Relaxed surfaces of MgO (Fm-3m)

Miller indices refer to the conventional cell with roughly a = 4.2 Å. A slab's termination, or an adsorbate's site, needn't be the most stable one. Unless it was free, the lattice is the bulk crystal's, which may come from another functional.

A (100) slab with H2O added as an adsorbate (H2Mg16O17), relaxed in r2SCAN with the first 16 atoms held:
35
Lattice="5.9457 0 0 0 5.9457 0 0 0 20.6264" pbc="T T F"
Mg 0 0 5.932
Mg 2.973 0 5.932
O 1.486 1.486 5.888
O 4.459 1.486 5.888
Mg 0 2.973 5.932
Mg 2.973 2.973 5.932
O 1.486 4.459 5.888
O 4.459 4.459 5.888
O 0 0 8.016
O 2.973 0 8.016
Mg 1.486 1.486 8.008
Mg 4.459 1.486 8.008
O 0 2.973 8.016
O 2.973 2.973 8.016
Mg 1.486 4.459 8.008
Mg 4.459 4.459 8.008
Mg 0.004 0.005 10.122
Mg 2.969 0.005 10.119
O 1.488 1.484 10.125
O 4.457 1.481 10.11
Mg 0.002 2.969 10.113
Mg 2.97 2.968 10.118
O 1.488 4.463 10.107
O 4.458 4.463 10.103
Mg 4.466 1.498 12.178
O 2.982 2.98 12.209
O 5.935 2.983 12.224
Mg 1.48 4.444 12.166
Mg 4.467 4.447 12.18
O 5.94 5.936 12.237
Mg 1.46 1.529 12.29
O 2.996 5.921 12.284
H 2.452 0.433 13.899
O 1.879 1.069 14.406
H 1.154 0.543 14.758
